Relaxed surfaces of CaCl2 (P42/mnm)

Miller indices refer to the conventional cell with roughly a = 6.4 Å, c = 4.2 Å. A slab's termination, or an adsorbate's site, needn't be the most stable one. Unless it was free, the lattice is the bulk crystal's, which may come from another functional.

A (110) slab (6 Ca and 12 Cl atoms), relaxed in r2SCAN:
18
Lattice="4.1658 0 0 0 9.0571 0 0 0 27.6462" pbc="T T F"
Cl 0 0 7.528
Cl 2.083 2.81 9.124
Cl 2.083 6.247 9.124
Ca 2.083 0 9.167
Ca 0 4.529 9.38
Cl 0 0 11.082
Cl 0 4.529 12.043
Ca 0 0 13.823
Cl 2.083 1.807 13.823
Ca 2.083 4.529 13.823
Cl 2.083 7.25 13.823
Cl 0 4.529 15.603
Cl 0 0 16.564
Ca 0 4.529 18.266
Ca 2.083 0 18.479
Cl 2.083 2.81 18.522
Cl 2.083 6.247 18.522
Cl 0 0 20.118

A (100) slab (4 Ca and 8 Cl atoms), relaxed in r2SCAN:
12
Lattice="4.1658 0 0 0 6.4043 0 0 0 27.1502" pbc="T T F"
Cl 0 4.362 7.576
Ca 2.083 3.32 8.846
Cl 0 1.691 9.778
Cl 2.083 5.003 10.969
Ca 0 0.085 11.984
Cl 2.083 1.548 13.019
Cl 0 4.75 14.131
Ca 2.083 3.287 15.166
Cl 0 1.801 16.181
Cl 2.083 4.893 17.372
Ca 0 0.118 18.304
Cl 2.083 1.16 19.574

A (210) slab (10 Ca and 20 Cl atoms), relaxed in r2SCAN with the first 13 atoms held:
30
Lattice="4.1658 0 0 0 14.3205 0 0 0 30.1657" pbc="T T F"
Ca 2.083 1.432 12.37
Cl 2.083 4.035 13.238
Cl 0 10.589 13.542
Ca 0 5.728 13.803
Cl 0 0.868 14.063
Cl 2.083 7.421 14.367
Ca 2.083 10.024 15.235
Cl 2.083 12.627 16.102
Cl 0 4.86 16.406
Ca 0 0 16.667
Cl 0 9.46 16.928
Cl 2.083 1.693 17.231
Ca 2.083 4.296 18.099
Cl 2.083 1.308 7.296
Cl 0 7.752 7.861
Ca 0 2.762 8.1
Cl 2.083 4.52 8.573
Ca 2.083 7.152 9.384
Cl 2.083 9.891 10.23
Cl 0 1.933 10.686
Ca 0 11.403 10.988
Cl 0 6.681 11.249
Cl 2.083 13.158 11.353
Cl 2.083 6.969 19.108
Cl 0 13.304 19.218
Ca 0 8.63 19.459
Cl 0 3.829 19.719
Cl 2.083 10.155 20.425
Ca 2.083 12.859 21.018
Cl 0 12.831 22.646

A (101) slab (8 Ca and 16 Cl atoms), relaxed in r2SCAN:
24
Lattice="6.4043 0 0 0 7.64 0 0 0 27.6121" pbc="T T F"
Cl 4.366 3.721 7.641
Cl 5.24 7.541 7.641
Ca 6.208 2.123 8.707
Ca 3.398 5.943 8.707
Cl 2.049 0.639 9.519
Cl 1.153 4.459 9.519
Cl 5.304 2.192 11.23
Cl 4.302 6.012 11.23
Ca 3.13 0.726 12.055
Ca 0.072 4.546 12.055
Cl 2.148 3.076 13.043
Cl 1.054 6.896 13.043
Cl 4.256 0.641 14.57
Cl 5.35 4.461 14.57
Ca 3.274 2.992 15.557
Ca 6.332 6.812 15.557
Cl 1.1 1.526 16.382
Cl 2.102 5.346 16.382
Cl 4.355 3.078 18.093
Cl 5.251 6.898 18.093
Ca 0.196 1.594 18.905
Ca 3.006 5.414 18.905
Cl 1.164 3.816 19.971
Cl 2.038 7.636 19.971
